Relaxed structures: YAlCO

In YAlCO, every Al atom was replaced by Sc, Ga or In. Each began in the structure of YAlCO, and the atoms and the lattice relaxed within its symmetry.

YAlCO (P63mc), relaxed in WC (Quantum ESPRESSO):
{"group": "P6_3mc", "cell": {"a": 3.429, "c": 10.408}, "sites": [["Al", "2a", 0, 0, 0.2192], ["C", "2b", "1/3", "2/3", 0.6481], ["O", "2a", 0, 0, 0.3931], ["Y", "2b", "1/3", "2/3", 0.9993]]}

YAlCO (P63mc), relaxed in MS-B86bl (VASP):
{"group": "P6_3mc", "cell": {"a": 3.453, "c": 10.506}, "sites": [["Al", "2a", 0, 0, 0.2195], ["C", "2b", "1/3", "2/3", 0.6486], ["O", "2a", 0, 0, 0.392], ["Y", "2b", "1/3", "2/3", 0.9996]]}

YAlCO (P63mc), relaxed in TPSSh (VASP):
{"group": "P6_3mc", "cell": {"a": 3.44, "c": 10.424}, "sites": [["Al", "2a", 0, 0, 0.2195], ["C", "2b", "1/3", "2/3", 0.6489], ["O", "2a", 0, 0, 0.3924], ["Y", "2b", "1/3", "2/3", 0.9989]]}

YAlCO (P63mc), relaxed in LDA (CP2K):
{"group": "P6_3mc", "cell": {"a": 3.393, "c": 10.278}, "sites": [["Al", "2a", 0, 0, 0.2191], ["C", "2b", "1/3", "2/3", 0.6483], ["O", "2a", 0, 0, 0.3931], ["Y", "2b", "1/3", "2/3", 0.9992]]}

YScCO (P63mc), relaxed in WC (Quantum ESPRESSO):
{"group": "P6_3mc", "cell": {"a": 3.518, "c": 11.267}, "sites": [["C", "2b", "1/3", "2/3", 0.6375], ["O", "2a", 0, 0, 0.4037], ["Sc", "2a", 0, 0, 0.2225], ["Y", "2b", "1/3", "2/3", 0.9959]]}

YScCO (P63mc), relaxed in MS-B86bl (VASP):
{"group": "P6_3mc", "cell": {"a": 3.561, "c": 11.435}, "sites": [["C", "2b", "1/3", "2/3", 0.6372], ["O", "2a", 0, 0, 0.4041], ["Sc", "2a", 0, 0, 0.2219], ["Y", "2b", "1/3", "2/3", 0.9965]]}

YScCO (P63mc), relaxed in HSE06 (our DFT code):
{"group": "P6_3mc", "cell": {"a": 3.536, "c": 11.305}, "sites": [["C", "2b", "1/3", "2/3", 0.6379], ["O", "2a", 0, 0, 0.4032], ["Sc", "2a", 0, 0, 0.2222], ["Y", "2b", "1/3", "2/3", 0.9964]]}

YGaCO (P63mc), relaxed in WC (Quantum ESPRESSO):
{"group": "P6_3mc", "cell": {"a": 3.459, "c": 10.43}, "sites": [["C", "2b", "1/3", "2/3", 0.6476], ["Ga", "2a", 0, 0, 0.2141], ["O", "2a", 0, 0, 0.3992], ["Y", "2b", "1/3", "2/3", 0.9988]]}

YGaCO (P63mc), relaxed in MS-B86bl (VASP):
{"group": "P6_3mc", "cell": {"a": 3.483, "c": 10.538}, "sites": [["C", "2b", "1/3", "2/3", 0.648], ["Ga", "2a", 0, 0, 0.214], ["O", "2a", 0, 0, 0.3984], ["Y", "2b", "1/3", "2/3", 0.9993]]}

YInCO (P63mc), relaxed in WC (Quantum ESPRESSO):
{"group": "P6_3mc", "cell": {"a": 3.586, "c": 11.07}, "sites": [["C", "2b", "1/3", "2/3", 0.6339], ["In", "2a", 0, 0, 0.216], ["O", "2a", 0, 0, 0.4104], ["Y", "2b", "1/3", "2/3", 0.9995]]}

YInCO (P63mc), relaxed in MS-B86bl (VASP):
{"group": "P6_3mc", "cell": {"a": 3.619, "c": 11.227}, "sites": [["C", "2b", "1/3", "2/3", 0.6339], ["In", "2a", 0, 0, 0.2156], ["O", "2a", 0, 0, 0.4105], ["Y", "2b", "1/3", "2/3", 0.9997]]}

YInCO (P63mc), relaxed in TPSSh (VASP):
{"group": "P6_3mc", "cell": {"a": 3.605, "c": 11.14}, "sites": [["C", "2b", "1/3", "2/3", 0.6337], ["In", "2a", 0, 0, 0.216], ["O", "2a", 0, 0, 0.4106], ["Y", "2b", "1/3", "2/3", 0.9994]]}

YInCO (P63mc), relaxed in LDA (CP2K):
{"group": "P6_3mc", "cell": {"a": 3.554, "c": 10.959}, "sites": [["C", "2b", "1/3", "2/3", 0.6337], ["In", "2a", 0, 0, 0.2153], ["O", "2a", 0, 0, 0.4112], ["Y", "2b", "1/3", "2/3", 0.9994]]}

YScCO (P63mc), held on the lattice of YAlCO, relaxed in WC (Quantum ESPRESSO):
{"group": "P6_3mc", "cell": {"a": 3.429, "c": 10.407}, "sites": [["C", "2b", "1/3", "2/3", 0.6394], ["O", "2a", 0, 0, 0.4074], ["Sc", "2a", 0, 0, 0.2209], ["Y", "2b", "1/3", "2/3", 0.992]]}

YScCO (P63mc), held on the lattice of YAlCO, relaxed in MS-B86bl (VASP):
{"group": "P6_3mc", "cell": {"a": 3.453, "c": 10.505}, "sites": [["C", "2b", "1/3", "2/3", 0.639], ["O", "2a", 0, 0, 0.4079], ["Sc", "2a", 0, 0, 0.2205], ["Y", "2b", "1/3", "2/3", 0.9923]]}

YScCO (P63mc), held on the lattice of YAlCO, relaxed in HSE06 (our DFT code):
{"group": "P6_3mc", "cell": {"a": 3.433, "c": 10.413}, "sites": [["C", "2b", "1/3", "2/3", 0.6397], ["O", "2a", 0, 0, 0.4071], ["Sc", "2a", 0, 0, 0.2207], ["Y", "2b", "1/3", "2/3", 0.9922]]}
